Relaxed crystal structures

MgNi2O3 (Immm), relaxed in r2SCAN+U:
{"group": "Immm", "cell": {"a": 2.97, "b": 4.188, "c": 8.854}, "sites": [["Mg", "2a", 0, 0, 0], ["Ni", "4i", 0, 0, 0.3326], ["O", "2d", 0.5, 0, 0.5], ["O", "4j", 0.5, 0, 0.166]]}

Ni4Ta2O9 (Pbcn), relaxed in r2SCAN+U:
{"group": "Pbcn", "cell": {"a": 8.743, "b": 5.09, "c": 14.334}, "sites": [["Ta", "8d", 0.0268, 0.9965, 0.3549], ["Ni", "8d", 0.1636, 0.4971, 0.1868], ["Ni", "8d", 0.3354, 0.0039, 0.5007], ["O", "4c", 0, 0.2846, 0.25], ["O", "8d", 0.1692, 0.1677, 0.427], ["O", "8d", 0.1649, 0.1673, 0.0963], ["O", "8d", 0.3519, 0.3502, 0.2502], ["O", "8d", 0.5047, 0.1648, 0.4141]]}

Li3Ni3TaO7 (R3), relaxed in r2SCAN+U:
{"group": "R3", "cell": {"a": 7.81, "c": 7.26}, "sites": [["Ta", "3a", 0, 0, 0], ["Li", "9b", 0.4391, 0.1425, -0.0025], ["Ni", "9b", 0.568, 0.8569, 0.0245], ["O", "3a", 0, 0, 0.5075], ["O", "9b", 0.7745, 0.8235, 0.1771], ["O", "9b", 0.2303, 0.1856, 0.8586]]}

Li6Mg7Ni12Ta2O27 (P-3m1), relaxed in r2SCAN+U:
{"group": "P-3m1", "cell": {"a": 8.9, "c": 7.224}, "sites": [["Ta", "2d", "1/3", "2/3", -0.0043], ["Li", "6g", 0.3133, 0, 0], ["Mg", "1a", 0, 0, 0], ["Ni", "6i", 0.1095, 0.219, 0.3269], ["Ni", "6i", 0.4462, 0.8924, 0.3326], ["Mg", "6i", 0.7835, 0.567, 0.3381], ["O", "1b", 0, 0, 0.5], ["O", "2d", "1/3", "2/3", 0.4961], ["O", "6h", 0.3355, 0, 0.5], ["O", "6i", 0.1099, 0.2198, 0.8274], ["O", "6i", 0.4371, 0.8742, 0.8343], ["O", "6i", 0.7719, 0.5438, 0.8386]]}

Ni2TaBO6 (Pnma), relaxed in r2SCAN+U:
{"group": "Pbnm", "cell": {"a": 4.501, "b": 10.055, "c": 8.66}, "sites": [["Ni", "8d", 0.9817, 0.6344, 0.4307], ["Ta", "4c", 0.9742, 0.9169, 0.25], ["B", "4c", 0.4109, 0.7254, 0.25], ["O", "4c", 0.7304, 0.7284, 0.25], ["O", "4c", 0.2888, 0.5834, 0.25], ["O", "8d", 0.2608, 0.792, 0.1165], ["O", "8d", 0.7411, 0.9617, 0.0836]]}

HoNiO3 (P21/c), relaxed in r2SCAN+U:
{"group": "P2_1/n", "cell": {"a": 5.147, "b": 5.501, "c": 7.387, "beta": 90.14}, "sites": [["Ho", "4e", 0.9794, 0.0752, 0.2505], ["Ni", "2b", 0.5, 0, 0], ["Ni", "2c", 0.5, 0, 0.5], ["O", "4e", 0.104, 0.4687, 0.2438], ["O", "4e", 0.6997, 0.3104, 0.0507], ["O", "4e", 0.1854, 0.2047, 0.9463]]}

SrNi7Al6O18 (P-1), relaxed in r2SCAN+U:
{"group": "P-1", "cell": {"a": 6.825, "b": 7.497, "c": 7.545, "alpha": 112.54, "beta": 107.58, "gamma": 105.72}, "sites": [["Sr", "1a", 0, 0, 0], ["Ni", "1d", 0.5, 0, 0], ["Ni", "2i", 0.2297, 0.585, 0.6331], ["Ni", "2i", 0.3417, 0.9444, 0.5768], ["Ni", "2i", 0.3963, 0.6382, 0.0517], ["Al", "2i", 0.0783, 0.4979, 0.1973], ["Al", "2i", 0.1204, 0.2069, 0.6945], ["Al", "2i", 0.4289, 0.3125, 0.5129], ["O", "2i", 0.0478, 0.6724, 0.4346], ["O", "2i", 0.0992, 0.3781, 0.9424], ["O", "2i", 0.1568, 0.0511, 0.4366], ["O", "2i", 0.1905, 0.7343, 0.8939], ["O", "2i", 0.2833, 0.4291, 0.37], ["O", "2i", 0.308, 0.1029, 0.823], ["O", "2i", 0.3746, 0.7689, 0.3352], ["O", "2i", 0.386, 0.4361, 0.7624], ["O", "2i", 0.4827, 0.1598, 0.2832]]}

SrNi6Al6TiO18 (R-3), relaxed in r2SCAN+U:
{"group": "R-3", "cell": {"a": 12.399, "c": 6.875}, "sites": [["Sr", "3a", 0, 0, 0], ["Ti", "3b", 0, 0, 0.5], ["Ni", "18f", 0.1567, 0.8933, 0.4954], ["Al", "18f", 0.43, 0.0619, 0.4827], ["O", "18f", 0.1637, 0.8954, -0.0149], ["O", "18f", 0.3988, 0.035, 0.9824], ["O", "18f", 0.8623, 0.9839, 0.6736]]}

Li3Cu3Mg15Ni16TaO38 (R3), relaxed in r2SCAN+U:
{"group": "R3", "cell": {"a": 12.929, "c": 14.512}, "sites": [["Ta", "3a", 0, 0, -0.0009], ["Li", "9b", 0.8327, 0.1085, 0.0006], ["Cu", "9b", 0.4189, 0.0491, 0.5001], ["Ni", "3a", 0, 0, 0.501], ["Ni", "9b", 0.1606, 0.8943, 0], ["Ni", "9b", 0.6853, 0.2102, 0], ["Ni", "9b", 0.5807, 0.9494, 0.0009], ["Ni", "9b", 0.1565, 0.8927, 0.5019], ["Ni", "9b", 0.6854, 0.2081, 0.5016], ["Mg", "9b", 0.4166, 0.0539, -0.0002], ["Mg", "9b", 0.3162, 0.7899, -0.0006], ["Mg", "9b", 0.5824, 0.9518, 0.499], ["Mg", "9b", 0.8441, 0.1061, 0.4995], ["Mg", "9b", 0.3124, 0.7935, 0.4978], ["O", "3a", 0, 0, 0.2487], ["O", "3a", 0, 0, 0.7509], ["O", "9b", 0.4269, 0.0541, 0.2533], ["O", "9b", 0.5808, 0.9446, 0.2488], ["O", "9b", 0.84, 0.1025, 0.2507], ["O", "9b", 0.1637, 0.9007, 0.2474], ["O", "9b", 0.687, 0.2197, 0.2502], ["O", "9b", 0.3166, 0.7904, 0.251], ["O", "9b", 0.4218, 0.0546, 0.7488], ["O", "9b", 0.5762, 0.9488, 0.7509], ["O", "9b", 0.841, 0.104, 0.7502], ["O", "9b", 0.1603, 0.8964, 0.7555], ["O", "9b", 0.6843, 0.2111, 0.7489], ["O", "9b", 0.3188, 0.7822, 0.7455]]}

SrNi7Co6O18 (P-1), relaxed in r2SCAN+U:
{"group": "P-1", "cell": {"a": 6.845, "b": 7.519, "c": 7.609, "alpha": 112.31, "beta": 107.56, "gamma": 106.01}, "sites": [["Sr", "1a", 0, 0, 0], ["Ni", "1d", 0.5, 0, 0], ["Ni", "2i", 0.2328, 0.5854, 0.6349], ["Ni", "2i", 0.3414, 0.9443, 0.5785], ["Ni", "2i", 0.3942, 0.6387, 0.0516], ["Co", "2i", 0.0786, 0.5125, 0.2006], ["Co", "2i", 0.1245, 0.205, 0.6874], ["Co", "2i", 0.4379, 0.3147, 0.5174], ["O", "2i", 0.0453, 0.6721, 0.4394], ["O", "2i", 0.0999, 0.382, 0.9373], ["O", "2i", 0.1639, 0.0533, 0.4428], ["O", "2i", 0.1931, 0.7344, 0.8929], ["O", "2i", 0.2878, 0.4412, 0.3782], ["O", "2i", 0.3132, 0.1, 0.8224], ["O", "2i", 0.3727, 0.7746, 0.3357], ["O", "2i", 0.3911, 0.4395, 0.7691], ["O", "2i", 0.485, 0.1581, 0.2793]]}

BaNi7Co6O18 (P-1), relaxed in r2SCAN+U:
{"group": "P-1", "cell": {"a": 6.879, "b": 7.56, "c": 7.627, "alpha": 112.17, "beta": 107.56, "gamma": 106.22}, "sites": [["Ba", "1a", 0, 0, 0], ["Ni", "1d", 0.5, 0, 0], ["Ni", "2i", 0.2324, 0.5822, 0.633], ["Ni", "2i", 0.3411, 0.9446, 0.5783], ["Ni", "2i", 0.3941, 0.6362, 0.0516], ["Co", "2i", 0.0781, 0.5138, 0.2014], ["Co", "2i", 0.125, 0.2051, 0.6871], ["Co", "2i", 0.4387, 0.314, 0.517], ["O", "2i", 0.0458, 0.6735, 0.4398], ["O", "2i", 0.0986, 0.3819, 0.9367], ["O", "2i", 0.1646, 0.0536, 0.4442], ["O", "2i", 0.1978, 0.7289, 0.8907], ["O", "2i", 0.2889, 0.4426, 0.3791], ["O", "2i", 0.3155, 0.101, 0.821], ["O", "2i", 0.372, 0.7746, 0.3363], ["O", "2i", 0.3912, 0.438, 0.7678], ["O", "2i", 0.489, 0.1587, 0.2812]]}

BaNi7Al4Ti2O18 (P-1), relaxed in r2SCAN+U:
{"group": "P-1", "cell": {"a": 6.976, "b": 7.702, "c": 7.727, "alpha": 112.08, "beta": 107.68, "gamma": 107.32}, "sites": [["Ba", "1a", 0, 0, 0], ["Ni", "1d", 0.5, 0, 0], ["Ni", "2i", 0.2361, 0.5776, 0.6322], ["Al", "2i", 0.3476, 0.9507, 0.5848], ["Ni", "2i", 0.4015, 0.6333, 0.0561], ["Ti", "2i", 0.0826, 0.4999, 0.2042], ["Al", "2i", 0.1251, 0.1982, 0.6888], ["Ni", "2i", 0.4228, 0.3012, 0.5063], ["O", "2i", 0.0611, 0.6917, 0.4454], ["O", "2i", 0.098, 0.3726, 0.9417], ["O", "2i", 0.1532, 0.0388, 0.4413], ["O", "2i", 0.1947, 0.7217, 0.8892], ["O", "2i", 0.2639, 0.4281, 0.363], ["O", "2i", 0.3101, 0.1015, 0.8199], ["O", "2i", 0.3877, 0.8016, 0.3408], ["O", "2i", 0.3793, 0.4391, 0.773], ["O", "2i", 0.4979, 0.1535, 0.2747]]}
